Relaxed point defects in Ge3Sn7O20 (Cmmm)

Each is one defect in a periodic cell, named by the atoms that it adds and removes. Nearby atoms may have rearranged, and its site needn't be the most stable one. Unless it was free, the lattice is the bulk crystal's, which may come from another functional.

One O vacancy (Ge12O79Sn28, charge +1, atomic moments summing to 0.7 μB), loosely relaxed in r2SCAN:
119
Lattice="6.5925 -6.5802 0 -6.5925 -6.5802 0 0 0 -15.5043" pbc="T T T"
O 0.072 -11.943 -14.116
O -3.341 -8.628 -14.079
O 3.294 -8.628 -14.054
O -0.003 -7.815 -14.051
O -0.001 -5.346 -14.051
O -3.342 -4.533 -14.079
O 3.293 -4.533 -14.053
O 0.069 -1.217 -14.116
Sn 0.002 -9.862 -13.965
Sn -3.244 -6.58 -13.96
Sn 0.002 -3.299 -13.965
Sn 3.232 -6.58 -13.928
Sn 3.291 -9.873 -12.421
Sn -6.574 -6.581 -12.431
Sn -0.003 -6.58 -12.411
Sn 3.291 -3.287 -12.421
O -1.244 -9.883 -12.34
O 1.236 -9.877 -12.33
O -4.524 -6.581 -12.337
O -2.052 -6.58 -12.322
O 2.045 -6.581 -12.295
O 4.546 -6.58 -12.35
O -1.244 -3.28 -12.34
O 1.236 -3.282 -12.329
O 0.003 -11.793 -10.9
Ge -0.002 -9.873 -10.864
O -3.292 -8.499 -10.892
O 3.301 -8.497 -10.893
O -0.007 -7.956 -10.888
Ge -3.298 -6.58 -10.854
Ge 3.312 -6.58 -10.852
O -0.006 -5.205 -10.888
O -3.293 -4.663 -10.892
O 3.3 -4.664 -10.893
Ge -0.002 -3.288 -10.864
O 0.002 -1.368 -10.9
O -1.24 -9.878 -9.415
O 1.243 -9.874 -9.417
Sn -6.589 -6.581 -9.362
O -4.536 -6.581 -9.413
O -2.054 -6.58 -9.414
Sn 0.003 -6.58 -9.36
O 2.059 -6.581 -9.413
O 4.544 -6.58 -9.411
Sn -3.295 -3.289 -9.36
O -1.24 -3.284 -9.416
O 1.243 -3.286 -9.417
Sn 3.297 -3.292 -9.36
O 0.004 -11.892 -7.753
Sn 0.003 -9.872 -7.753
O -3.292 -8.601 -7.752
O 3.298 -8.6 -7.753
O 0.001 -7.85 -7.752
Sn -3.291 -6.58 -7.753
Sn 3.295 -6.58 -7.753
O 0.002 -5.31 -7.753
O -3.293 -4.56 -7.752
O 3.297 -4.561 -7.752
Sn 0.003 -3.289 -7.753
O 0.003 -1.269 -7.752
O -1.24 -9.878 -6.09
O 1.243 -9.874 -6.089
Sn -6.589 -6.58 -6.144
O -4.536 -6.581 -6.092
O -2.054 -6.58 -6.091
Sn 0.003 -6.58 -6.145
O 2.059 -6.581 -6.092
O 4.544 -6.58 -6.094
Sn -3.295 -3.288 -6.145
O -1.24 -3.284 -6.09
O 1.243 -3.286 -6.089
Sn 3.297 -3.292 -6.145
Ge -3.297 -6.58 -4.652
Ge 3.312 -6.58 -4.653
O 0.003 -11.793 -4.605
Ge -0.002 -9.873 -4.642
O -3.292 -8.498 -4.613
O 3.301 -8.497 -4.612
O -0.006 -7.956 -4.617
O -0.005 -5.205 -4.617
O -3.293 -4.662 -4.613
O 3.3 -4.664 -4.612
Ge -0.002 -3.288 -4.642
O 0.002 -1.368 -4.605
O -1.244 -9.881 -3.166
O 1.236 -9.877 -3.176
O -4.524 -6.581 -3.168
O -2.051 -6.58 -3.183
O 2.045 -6.581 -3.21
O 4.546 -6.58 -3.155
O -1.244 -3.28 -3.166
O 1.236 -3.282 -3.176
Sn 3.291 -9.873 -3.084
Sn -6.574 -6.58 -3.074
Sn -0.002 -6.58 -3.095
Sn 3.29 -3.287 -3.084
Sn 3.233 -6.58 -1.577
Sn 0.002 -9.862 -1.54
O 3.295 -8.628 -1.452
O -0.004 -7.814 -1.454
Sn -3.243 -6.58 -1.545
O -0.002 -5.346 -1.454
O 3.293 -4.532 -1.452
Sn 0.002 -3.299 -1.54
O 0.07 -11.943 -1.39
O -3.341 -8.628 -1.426
O -3.342 -4.532 -1.426
O 0.068 -1.217 -1.39
O -1.379 -9.89 0
O 1.363 -9.832 -0.001
Ge 3.284 -9.85 0
O -1.887 -6.579 0
Ge 0.029 -6.58 0
O 1.916 -6.581 -0.001
O 4.557 -6.579 0
Ge 6.346 -6.58 -0.001
O -1.379 -3.272 -0.001
O 1.363 -3.327 -0.001
Ge 3.284 -3.311 0

One Ge vacancy (Ge11O80Sn28, charge -4), loosely relaxed in r2SCAN:
119
Lattice="6.5925 -6.5802 0 -6.5925 -6.5802 0 0 0 -15.5043" pbc="T T T"
Ge -6.591 -6.58 -15.493
Ge 0.001 -6.583 -15.493
O 0.005 -11.939 -14.101
O -3.382 -8.618 -14.117
O 3.388 -8.618 -14.117
O -0.002 -7.803 -14.098
O 0.002 -5.342 -14.067
O -3.207 -4.545 -14.118
O 3.204 -4.546 -14.119
O 0 -1.24 -14.067
Sn -3.295 -6.582 -13.965
Sn 3.298 -6.581 -13.965
Sn 0.002 -3.291 -13.964
Sn 0.002 -9.871 -13.862
O -1.366 -9.887 -12.498
O 1.369 -9.868 -12.496
Sn 0 -13.122 -12.405
Sn -3.285 -9.873 -12.434
Sn 3.289 -9.872 -12.434
O -4.526 -6.592 -12.35
O -2.065 -6.571 -12.351
Sn 0.001 -6.616 -12.402
O 2.066 -6.571 -12.351
O -1.249 -3.293 -12.359
O 1.252 -3.291 -12.358
O 4.528 -6.59 -12.35
O 0.002 -11.886 -10.898
O -3.355 -8.487 -10.889
O 3.36 -8.486 -10.888
O -0.001 -7.858 -10.901
Ge -3.295 -6.582 -10.869
Ge 3.297 -6.582 -10.868
O 0.001 -5.151 -10.89
O -3.234 -4.677 -10.888
O 3.234 -4.677 -10.887
Ge 0.001 -3.29 -10.872
O 0 -1.429 -10.892
Sn 0.001 -13.119 -9.391
O -4.527 -6.576 -9.393
O -2.064 -6.588 -9.392
Sn 0 -6.627 -9.393
O 2.065 -6.59 -9.392
O 4.529 -6.575 -9.392
Sn -3.293 -3.291 -9.359
O -1.244 -3.291 -9.395
O 1.245 -3.29 -9.395
Sn 3.295 -3.291 -9.358
O -1.387 -9.869 -9.168
O 1.388 -9.871 -9.171
Sn 0.001 -9.872 -7.823
Sn -3.296 -6.582 -7.757
Sn 3.297 -6.582 -7.757
O 0.001 -5.312 -7.752
Sn 0.001 -3.292 -7.764
O 0.001 -1.273 -7.751
O 0.001 -11.916 -7.711
O -3.44 -8.583 -7.696
O 3.439 -8.583 -7.697
O 0.001 -7.827 -7.711
O -3.154 -4.581 -7.697
O 3.153 -4.581 -7.697
Sn 0.001 -6.576 -6.15
Sn 0 -0.008 -6.151
Sn -3.288 -9.872 -6.147
O -1.243 -9.872 -6.061
O 1.245 -9.872 -6.061
Sn 3.29 -9.872 -6.148
O -4.536 -6.553 -6.066
O -2.055 -6.61 -6.066
O 2.056 -6.61 -6.065
O 4.537 -6.554 -6.066
O -1.233 -3.292 -6.064
O 1.234 -3.292 -6.063
Ge 0.001 -9.872 -4.65
O 0.001 -11.795 -4.605
O -3.309 -8.501 -4.604
O 3.311 -8.501 -4.604
O 0.001 -7.949 -4.605
Ge -3.295 -6.582 -4.641
Ge 3.297 -6.582 -4.641
O 0.001 -5.218 -4.605
O -3.282 -4.663 -4.604
O 3.284 -4.663 -4.604
Ge 0.001 -3.292 -4.645
O 0.001 -1.365 -4.605
O -1.236 -9.872 -3.172
O 1.239 -9.872 -3.172
O -4.535 -6.577 -3.181
O -2.056 -6.586 -3.181
O 2.058 -6.587 -3.18
O 4.537 -6.577 -3.18
O -1.239 -3.292 -3.185
O 1.242 -3.291 -3.185
Sn 0.001 -13.152 -3.082
Sn -3.29 -9.872 -3.086
Sn 3.292 -9.872 -3.086
Sn 0.001 -6.592 -3.082
Sn 0.001 -3.291 -1.551
O 0.002 -11.924 -1.46
Sn 0.001 -9.872 -1.512
O -3.306 -8.632 -1.47
O 3.311 -8.632 -1.47
O 0 -7.819 -1.46
Sn -3.295 -6.582 -1.543
Sn 3.298 -6.581 -1.543
O 0.002 -5.348 -1.462
O -3.283 -4.532 -1.47
O 3.284 -4.532 -1.47
O 0 -1.234 -1.461
Ge -3.29 -9.872 0
O -1.38 -9.872 -0.021
O 1.382 -9.87 -0.021
Ge 3.293 -9.871 0
O -4.665 -6.568 -0.029
O -1.924 -6.596 -0.029
O 1.926 -6.599 -0.029
O 4.668 -6.565 -0.029
O -1.356 -3.292 -0.039
O 1.358 -3.289 -0.04

One Ge vacancy (Ge11O80Sn28, charge -3, atomic moments summing to 0.8 μB), loosely relaxed in r2SCAN:
119
Lattice="6.5925 -6.5802 0 -6.5925 -6.5802 0 0 0 -15.5043" pbc="T T T"
Ge -6.591 -6.578 -15.499
Ge 0.001 -6.586 -15.5
O 0.003 -11.937 -14.089
O -3.367 -8.62 -14.102
O 3.372 -8.62 -14.102
O -0.001 -7.805 -14.088
O 0.002 -5.341 -14.07
O -3.223 -4.543 -14.103
O 3.221 -4.543 -14.103
O 0 -1.242 -14.069
Sn -3.295 -6.582 -13.966
Sn 3.297 -6.582 -13.966
Sn 0.002 -3.291 -13.967
Sn 0.001 -9.871 -13.876
O -1.345 -9.879 -12.459
O 1.347 -9.87 -12.458
Sn 0.001 -13.145 -12.418
Sn -3.29 -9.873 -12.432
Sn 3.293 -9.872 -12.432
Sn 0.001 -6.596 -12.418
O -1.244 -3.293 -12.351
O 1.246 -3.292 -12.351
O -4.53 -6.581 -12.343
O -2.06 -6.582 -12.343
O 2.062 -6.583 -12.343
O 4.532 -6.58 -12.343
O 0.002 -11.857 -10.905
O -3.353 -8.488 -10.89
O 3.357 -8.487 -10.89
O 0 -7.883 -10.907
Ge -3.295 -6.582 -10.869
Ge 3.297 -6.582 -10.869
O 0.001 -5.169 -10.89
O -3.237 -4.676 -10.89
O 3.237 -4.676 -10.889
Ge 0.001 -3.292 -10.87
O 0 -1.414 -10.891
Sn 0.001 -13.133 -9.379
O -4.531 -6.566 -9.403
O -2.06 -6.598 -9.402
Sn 0.001 -6.613 -9.38
O 2.061 -6.599 -9.402
O 4.533 -6.565 -9.402
Sn -3.293 -3.292 -9.358
O -1.24 -3.292 -9.401
O 1.242 -3.291 -9.401
Sn 3.295 -3.292 -9.357
O -1.367 -9.87 -9.21
O 1.368 -9.87 -9.211
Sn 0.001 -9.873 -7.818
Sn -3.296 -6.582 -7.754
Sn 3.297 -6.582 -7.754
O 0.001 -5.312 -7.752
Sn 0.001 -3.292 -7.76
O 0.001 -1.272 -7.751
O 0.001 -11.915 -7.722
O -3.422 -8.585 -7.709
O 3.424 -8.585 -7.709
O 0.001 -7.83 -7.722
O -3.17 -4.579 -7.71
O 3.17 -4.579 -7.709
Sn -3.289 -9.872 -6.147
O -1.243 -9.872 -6.072
O 1.244 -9.872 -6.072
Sn 3.291 -9.872 -6.147
O -4.537 -6.556 -6.072
O -2.055 -6.608 -6.073
Sn 0.001 -6.579 -6.148
O 2.056 -6.608 -6.072
O 4.538 -6.555 -6.072
O -1.234 -3.292 -6.07
O 1.235 -3.292 -6.07
Sn 0.001 -0.005 -6.148
Ge 0.001 -9.872 -4.651
O 0.001 -11.794 -4.608
O -3.308 -8.501 -4.607
O 3.31 -8.501 -4.607
O 0.001 -7.95 -4.608
Ge -3.296 -6.582 -4.641
Ge 3.297 -6.582 -4.64
O 0.001 -5.217 -4.608
O -3.283 -4.663 -4.607
O 3.284 -4.663 -4.607
Ge 0.001 -3.292 -4.643
O 0.001 -1.366 -4.608
O -1.237 -9.872 -3.174
O 1.239 -9.871 -3.173
O -4.535 -6.578 -3.18
O -2.055 -6.586 -3.18
O 2.057 -6.587 -3.18
O 4.537 -6.577 -3.18
O -1.24 -3.292 -3.184
O 1.242 -3.291 -3.183
Sn 0.001 -13.153 -3.082
Sn -3.29 -9.872 -3.084
Sn 3.292 -9.872 -3.084
Sn 0.001 -6.591 -3.082
O 0.002 -11.923 -1.457
Sn 0.001 -9.872 -1.516
O -3.303 -8.632 -1.463
O 3.307 -8.632 -1.463
O 0 -7.82 -1.457
Sn -3.295 -6.581 -1.544
Sn 3.298 -6.581 -1.543
O 0.002 -5.348 -1.458
O -3.287 -4.531 -1.463
O 3.288 -4.531 -1.463
Sn 0.001 -3.291 -1.55
O 0 -1.235 -1.458
Ge -3.29 -9.872 0
O -1.376 -9.872 -0.01
O 1.378 -9.87 -0.011
Ge 3.292 -9.872 0
O -4.666 -6.57 -0.021
O -1.924 -6.594 -0.021
O 1.926 -6.596 -0.021
O 4.668 -6.567 -0.021
O -1.359 -3.292 -0.031
O 1.361 -3.29 -0.031

One Sn vacancy (Ge12O80Sn27, charge -4), loosely relaxed in r2SCAN:
119
Lattice="6.5925 -6.5802 0 -6.5925 -6.5802 0 0 0 -15.5043" pbc="T T T"
O -1.942 -6.58 -15.479
Ge 0 -6.581 -15.472
O 1.941 -6.583 -15.479
Ge -3.297 -3.292 -15.497
Ge 3.295 -3.292 -15.496
Ge 0 -0.001 -15.395
O 0.006 -11.88 -14.156
O -0.011 -1.282 -14.156
O -3.324 -8.638 -14.071
O 3.329 -8.638 -14.071
O -0.003 -7.844 -14.077
O 0.001 -5.319 -14.077
O -3.33 -4.526 -14.071
O 3.324 -4.526 -14.071
Sn 0 -9.946 -13.939
Sn -3.418 -6.582 -13.898
Sn 3.42 -6.582 -13.897
Sn -0.002 -3.215 -13.939
Sn 0 -6.581 -12.444
Sn -3.298 -3.292 -12.422
Sn 3.295 -3.292 -12.422
O -1.256 -9.773 -12.328
O 1.255 -9.767 -12.329
O -4.518 -6.585 -12.259
O -2.017 -6.58 -12.336
O 2.017 -6.584 -12.337
O 4.518 -6.578 -12.257
O -1.257 -3.397 -12.329
O 1.255 -3.392 -12.329
Ge -0.001 -9.863 -10.863
O -3.29 -8.517 -10.866
O 3.293 -8.516 -10.866
O -0.003 -7.94 -10.866
Ge -3.329 -6.582 -10.906
Ge 3.326 -6.582 -10.905
O 0.002 -5.223 -10.865
O -3.294 -4.648 -10.866
O 3.287 -4.647 -10.866
Ge -0.001 -3.301 -10.862
O 0.007 -11.633 -10.847
O -0.007 -1.53 -10.849
Sn -0.001 -0.002 -9.64
O -1.265 -9.77 -9.356
O 1.264 -9.764 -9.354
O -4.534 -6.585 -9.411
O -2.058 -6.581 -9.397
Sn -0.001 -6.583 -9.356
O 2.057 -6.584 -9.397
O 4.532 -6.579 -9.41
O -1.265 -3.399 -9.356
O 1.263 -3.393 -9.356
Sn -3.297 -3.292 -9.36
Sn 3.295 -3.292 -9.359
O 0.001 -11.905 -7.805
Sn -0.001 -9.896 -7.765
Sn -3.32 -6.582 -7.777
Sn 3.317 -6.582 -7.777
Sn -0.001 -3.269 -7.765
O -0.002 -1.26 -7.805
O -3.327 -8.601 -7.726
O 3.33 -8.601 -7.727
O -0.003 -7.854 -7.72
O 0.001 -5.311 -7.72
O -3.33 -4.563 -7.727
O 3.325 -4.563 -7.726
Sn -0.001 -0.002 -6.215
O -1.242 -9.87 -6.083
O 1.241 -9.868 -6.083
O -4.539 -6.583 -6.09
O -2.065 -6.581 -6.09
Sn -0.001 -6.582 -6.141
O 2.063 -6.583 -6.09
O 4.537 -6.581 -6.09
Sn -3.297 -3.292 -6.143
O -1.242 -3.296 -6.083
O 1.24 -3.294 -6.083
Sn 3.295 -3.292 -6.143
O 0 -11.8 -4.644
Ge -0.001 -9.882 -4.639
O -3.295 -8.504 -4.617
O 3.295 -8.504 -4.616
O -0.002 -7.951 -4.614
Ge -3.303 -6.582 -4.64
Ge 3.301 -6.582 -4.639
O 0 -5.213 -4.614
O -3.296 -4.659 -4.617
O 3.293 -4.66 -4.617
Ge -0.001 -3.282 -4.639
O -0.002 -1.364 -4.643
O -1.24 -9.869 -3.191
O 1.239 -9.867 -3.192
O -4.526 -6.583 -3.19
O -2.054 -6.581 -3.187
O 2.053 -6.582 -3.188
O 4.524 -6.58 -3.19
O -1.24 -3.297 -3.192
O 1.239 -3.295 -3.192
Sn -0.001 -6.581 -3.072
Sn -3.297 -3.292 -3.077
Sn 3.296 -3.292 -3.078
Sn -0.001 -0.002 -3.083
O 0.002 -11.921 -1.486
Sn 0 -9.887 -1.524
O -3.306 -8.633 -1.471
O 3.309 -8.632 -1.47
O -0.002 -7.819 -1.46
Sn -3.28 -6.582 -1.518
Sn 3.277 -6.582 -1.518
O 0.001 -5.344 -1.46
O -3.311 -4.531 -1.47
O 3.304 -4.531 -1.47
Sn -0.001 -3.276 -1.525
O -0.003 -1.243 -1.487
O -1.39 -9.82 -0.03
O 1.389 -9.813 -0.031
O -4.652 -6.587 -0.037
O 4.651 -6.576 -0.039
O -1.391 -3.35 -0.031
O 1.389 -3.343 -0.03

One Sn vacancy (Ge12O80Sn27, charge -3, atomic moments summing to 0.8 μB), loosely relaxed in r2SCAN:
119
Lattice="6.5925 -6.5802 0 -6.5925 -6.5802 0 0 0 -15.5043" pbc="T T T"
O -1.943 -6.58 -15.475
Ge -0.001 -6.582 -15.475
O 1.942 -6.583 -15.475
Ge -3.297 -3.292 -15.498
Ge 3.295 -3.292 -15.498
Ge 0 -0.001 -15.409
O 0.003 -11.892 -14.135
O -3.326 -8.636 -14.064
O 3.328 -8.636 -14.064
O -0.003 -7.843 -14.071
O 0.001 -5.32 -14.071
O -3.329 -4.528 -14.064
O 3.325 -4.528 -14.064
O -0.004 -1.271 -14.135
Sn -0.001 -9.94 -13.942
Sn -3.406 -6.582 -13.905
Sn 3.405 -6.582 -13.905
Sn -0.001 -3.222 -13.942
Sn -0.001 -6.582 -12.446
Sn -3.297 -3.292 -12.424
Sn 3.295 -3.292 -12.424
O -1.256 -9.783 -12.325
O 1.254 -9.779 -12.326
O -2.03 -6.58 -12.334
O 2.03 -6.583 -12.334
O -1.256 -3.385 -12.326
O 1.253 -3.382 -12.326
O -4.538 -6.583 -12.248
O 4.537 -6.58 -12.248
O 0.002 -11.652 -10.881
Ge -0.001 -9.851 -10.868
O -3.294 -8.512 -10.874
O 3.295 -8.512 -10.874
O -0.002 -7.936 -10.871
Ge -3.316 -6.582 -10.891
Ge 3.314 -6.582 -10.891
O 0.001 -5.228 -10.87
O -3.297 -4.651 -10.873
O 3.292 -4.651 -10.874
Ge -0.001 -3.314 -10.868
O -0.004 -1.512 -10.881
Sn -0.001 -0.002 -9.613
O -1.259 -9.792 -9.375
O 1.258 -9.789 -9.374
O -4.539 -6.584 -9.415
O -2.059 -6.581 -9.397
Sn -0.001 -6.582 -9.356
O 2.058 -6.583 -9.397
O 4.537 -6.58 -9.415
O -1.259 -3.375 -9.374
O 1.258 -3.371 -9.375
Sn -3.297 -3.292 -9.362
Sn 3.296 -3.292 -9.362
O 0 -11.907 -7.813
Sn -0.001 -9.895 -7.764
Sn -3.32 -6.582 -7.771
Sn 3.318 -6.582 -7.771
Sn -0.001 -3.269 -7.764
O -0.002 -1.257 -7.813
O -3.325 -8.602 -7.736
O 3.327 -8.602 -7.736
O -0.002 -7.855 -7.729
O 0.001 -5.31 -7.729
O -3.328 -4.562 -7.736
O 3.324 -4.561 -7.736
Sn -0.001 -0.002 -6.209
O -1.242 -9.871 -6.088
O 1.24 -9.869 -6.088
O -4.54 -6.583 -6.092
O -2.065 -6.581 -6.093
Sn -0.001 -6.582 -6.141
O 2.063 -6.583 -6.093
O 4.538 -6.581 -6.092
Sn -3.297 -3.292 -6.142
O -1.242 -3.294 -6.088
O 1.24 -3.293 -6.088
Sn 3.296 -3.292 -6.142
O 0 -11.799 -4.643
Ge -0.001 -9.881 -4.639
O -3.295 -8.503 -4.617
O 3.295 -8.503 -4.617
O -0.002 -7.952 -4.614
Ge -3.302 -6.582 -4.637
Ge 3.301 -6.582 -4.637
O 0 -5.212 -4.615
O -3.297 -4.66 -4.617
O 3.293 -4.66 -4.617
Ge -0.001 -3.283 -4.639
O -0.002 -1.365 -4.643
O -1.24 -9.87 -3.189
O 1.239 -9.868 -3.189
O -4.527 -6.583 -3.186
O -2.054 -6.581 -3.184
O 2.053 -6.583 -3.184
O 4.526 -6.581 -3.186
O -1.24 -3.296 -3.189
O 1.239 -3.294 -3.188
Sn -0.001 -6.582 -3.071
Sn -3.297 -3.292 -3.077
Sn 3.296 -3.292 -3.077
Sn -0.001 -0.002 -3.083
O 0.001 -11.923 -1.476
Sn -0.001 -9.886 -1.526
O -3.306 -8.633 -1.463
O 3.307 -8.633 -1.463
O -0.002 -7.819 -1.453
Sn -3.281 -6.582 -1.519
Sn 3.279 -6.582 -1.519
O 0.001 -5.344 -1.453
O -3.309 -4.531 -1.463
O 3.303 -4.531 -1.463
Sn -0.001 -3.277 -1.526
O -0.002 -1.24 -1.476
O -1.388 -9.829 -0.021
O 1.386 -9.825 -0.021
O -4.657 -6.584 -0.027
O 4.656 -6.579 -0.027
O -1.388 -3.339 -0.021
O 1.386 -3.334 -0.021

One interstitial O atom (Ge12O81Sn28, charge -2), loosely relaxed in r2SCAN:
121
Lattice="6.5925 -6.5802 0 -6.5925 -6.5802 0 0 0 -15.5043" pbc="T T T"
O 0.014 -11.924 -14.074
O -3.286 -8.66 -14.058
O 3.313 -8.661 -14.058
O 0.01 -7.826 -14.053
O 0.014 -5.357 -14.058
O -3.289 -4.554 -14.074
O 3.31 -4.554 -14.074
O 0.011 -1.24 -14.051
Sn 0.013 -9.871 -13.96
Sn -3.277 -6.61 -13.963
Sn 3.302 -6.611 -13.963
Sn 0.013 -3.3 -13.962
Sn 0.01 -13.131 -12.414
Sn 0.011 -6.589 -12.392
Sn -3.281 -3.343 -12.422
Sn 3.301 -3.343 -12.421
O -1.232 -9.887 -12.333
O 1.254 -9.882 -12.332
O -4.534 -6.564 -12.345
O -2.052 -6.573 -12.344
O 2.073 -6.579 -12.347
O 4.555 -6.559 -12.345
O -1.227 -3.321 -12.344
O 1.248 -3.314 -12.342
O 3.376 -8.528 -10.951
O 0.012 -11.793 -10.87
Ge 0.012 -9.847 -10.856
O -3.346 -8.527 -10.949
O 0.006 -7.938 -10.884
Ge -3.321 -6.6 -10.866
Ge 3.339 -6.602 -10.868
O 0.013 -5.194 -10.871
O -3.285 -4.668 -10.866
O 3.299 -4.669 -10.865
Ge 0.01 -3.276 -10.868
O 0.007 -1.37 -10.922
O -2.06 -6.755 -9.542
O 2.078 -6.769 -9.548
Sn -3.28 -9.809 -9.355
O -1.225 -9.845 -9.433
O 1.246 -9.843 -9.43
Sn 3.3 -9.808 -9.356
O -4.522 -6.586 -9.4
O 4.536 -6.582 -9.4
O -1.231 -3.261 -9.436
O 1.25 -3.258 -9.434
Sn 0.011 -6.497 -9.285
Sn 0.006 -0.059 -9.331
O 0.012 -11.91 -7.754
Sn 0.009 -9.892 -7.753
O -3.285 -8.531 -7.753
O 3.301 -8.531 -7.753
O 0.002 -7.863 -7.754
Sn -3.106 -6.466 -7.753
Sn 3.117 -6.463 -7.753
O -1.109 -5.39 -7.754
O 1.154 -5.395 -7.753
O -3.544 -4.482 -7.753
O 3.58 -4.481 -7.753
Sn 0.009 -3.515 -7.754
O 0.006 -1.37 -7.753
Sn -3.28 -9.809 -6.151
Sn 0.012 -6.497 -6.223
Sn 0.006 -0.059 -6.176
O -1.225 -9.846 -6.074
O 1.246 -9.843 -6.076
Sn 3.3 -9.808 -6.15
O -4.522 -6.586 -6.107
O 4.536 -6.583 -6.107
O -1.231 -3.261 -6.071
O 1.25 -3.257 -6.073
O -2.06 -6.755 -5.964
O 2.078 -6.77 -5.958
Ge 0.012 -9.847 -4.65
O 0.012 -11.793 -4.636
O -3.346 -8.526 -4.557
O 3.376 -8.528 -4.555
O 0.006 -7.938 -4.623
Ge -3.32 -6.6 -4.641
Ge 3.339 -6.602 -4.64
O 0.014 -5.194 -4.636
O -3.285 -4.669 -4.64
O 3.299 -4.67 -4.641
Ge 0.01 -3.276 -4.639
O 0.007 -1.37 -4.584
O -1.231 -9.887 -3.173
O 1.253 -9.881 -3.174
O -4.534 -6.564 -3.161
O -2.052 -6.573 -3.162
O 2.073 -6.579 -3.159
O 4.554 -6.559 -3.161
O -1.226 -3.321 -3.163
O 1.248 -3.315 -3.164
Sn 0.01 -13.131 -3.092
Sn 0.011 -6.589 -3.115
Sn -3.281 -3.343 -3.085
Sn 3.301 -3.343 -3.087
Sn 0.013 -9.871 -1.546
O 0.01 -7.824 -1.452
Sn -3.277 -6.61 -1.543
Sn 3.303 -6.611 -1.542
Sn 0.013 -3.3 -1.544
O 0.011 -1.241 -1.455
O 0.014 -11.924 -1.433
O -3.286 -8.661 -1.449
O 3.313 -8.661 -1.448
O 0.014 -5.358 -1.447
O -3.289 -4.554 -1.432
O 3.31 -4.554 -1.433
O -1.356 -9.875 -0.001
O 1.382 -9.872 -0.001
O -4.65 -6.608 -0.001
O -1.912 -6.605 -0.001
Ge 0.013 -6.593 0.001
O 1.937 -6.608 -0.001
O 4.676 -6.605 -0.001
Ge -3.284 -3.306 -0.001
O -1.355 -3.303 -0.001
O 1.382 -3.3 -0.001
Ge 3.311 -3.306 -0.001
Ge 0.013 -0.019 -0.001

One interstitial O atom (Ge12O81Sn28, charge -1, atomic moments summing to 0.9 μB), loosely relaxed in r2SCAN:
121
Lattice="6.5925 -6.5802 0 -6.5925 -6.5802 0 0 0 -15.5043" pbc="T T T"
O 0.013 -11.923 -14.07
O -3.285 -8.655 -14.058
O 3.311 -8.655 -14.058
O 0.012 -7.825 -14.055
O 0.013 -5.354 -14.057
O -3.287 -4.551 -14.069
O 3.31 -4.551 -14.069
O 0.012 -1.241 -14.054
Sn 0.014 -9.871 -13.96
Sn -3.278 -6.605 -13.963
Sn 3.303 -6.606 -13.963
Sn 0.013 -3.298 -13.963
Sn 0.011 -13.137 -12.424
Sn 0.012 -6.588 -12.406
Sn -3.283 -3.332 -12.426
Sn 3.304 -3.332 -12.426
O -1.23 -9.88 -12.326
O 1.253 -9.879 -12.325
O -4.529 -6.573 -12.338
O -2.046 -6.584 -12.335
O 2.069 -6.586 -12.336
O 4.551 -6.572 -12.337
O -1.228 -3.311 -12.338
O 1.25 -3.309 -12.337
O 0.011 -11.787 -10.876
Ge 0.011 -9.854 -10.857
O -3.32 -8.529 -10.929
O 3.344 -8.529 -10.929
O 0.009 -7.939 -10.877
Ge -3.306 -6.609 -10.871
Ge 3.327 -6.609 -10.871
O 0.011 -5.195 -10.872
O -3.281 -4.68 -10.876
O 3.301 -4.68 -10.875
Ge 0.01 -3.267 -10.874
O 0.01 -1.36 -10.92
O -2.07 -6.715 -9.485
O 2.088 -6.719 -9.488
Sn -3.288 -9.855 -9.366
O -1.23 -9.855 -9.416
O 1.252 -9.855 -9.417
Sn 3.307 -9.855 -9.366
O -4.531 -6.598 -9.41
O 4.549 -6.596 -9.407
O -1.229 -3.237 -9.439
O 1.249 -3.236 -9.439
Sn 0.008 -6.52 -9.322
Sn 0.008 -0.031 -9.349
O 0.011 -11.898 -7.753
Sn 0.012 -9.872 -7.753
O -3.299 -8.598 -7.753
O 3.318 -8.598 -7.753
O 0.01 -7.831 -7.753
Sn -3.224 -6.565 -7.753
Sn 3.236 -6.565 -7.754
O 1.019 -5.31 -7.757
O -3.422 -4.548 -7.753
O 3.443 -4.548 -7.753
Sn 0.009 -3.386 -7.753
O 0.01 -1.317 -7.753
O -0.998 -5.307 -7.749
Sn 0.008 -6.52 -6.185
Sn 0.007 -0.031 -6.158
Sn -3.288 -9.855 -6.141
O -1.23 -9.855 -6.09
O 1.251 -9.855 -6.09
Sn 3.307 -9.855 -6.14
O -4.532 -6.597 -6.097
O 4.548 -6.597 -6.099
O -1.229 -3.235 -6.066
O 1.248 -3.238 -6.068
O -2.071 -6.717 -6.021
O 2.087 -6.716 -6.019
O 0.01 -11.788 -4.63
Ge 0.011 -9.855 -4.649
O -3.321 -8.529 -4.577
O 3.343 -8.529 -4.577
O 0.009 -7.939 -4.629
Ge -3.307 -6.609 -4.635
Ge 3.326 -6.609 -4.636
O 0.01 -5.195 -4.635
O -3.28 -4.68 -4.631
O 3.301 -4.68 -4.631
Ge 0.01 -3.267 -4.632
O 0.01 -1.359 -4.586
O -1.23 -9.879 -3.18
O 1.252 -9.879 -3.181
O -4.53 -6.572 -3.168
O -2.047 -6.585 -3.172
O 2.069 -6.585 -3.171
O 4.551 -6.572 -3.17
O -1.228 -3.311 -3.168
O 1.25 -3.31 -3.169
Sn 0.01 -13.137 -3.082
Sn 0.012 -6.588 -3.102
Sn -3.283 -3.332 -3.081
Sn 3.304 -3.333 -3.081
Sn 0.013 -9.871 -1.546
O 0.012 -7.824 -1.452
Sn -3.278 -6.605 -1.543
Sn 3.304 -6.606 -1.543
Sn 0.013 -3.298 -1.543
O 0.012 -1.241 -1.452
O 0.013 -11.923 -1.436
O -3.285 -8.656 -1.449
O 3.311 -8.656 -1.449
O 0.013 -5.354 -1.449
O -3.287 -4.551 -1.437
O 3.311 -4.551 -1.437
O -1.356 -9.875 -0.001
O 1.383 -9.873 -0.001
O -4.651 -6.602 -0.001
O -1.911 -6.6 -0.001
Ge 0.013 -6.59 -0.001
O 1.937 -6.601 -0.001
O 4.676 -6.6 -0.001
Ge -3.285 -3.304 -0.001
O -1.357 -3.301 -0.001
O 1.383 -3.299 -0.001
Ge 3.311 -3.305 -0.001
Ge 0.013 -0.016 -0.001
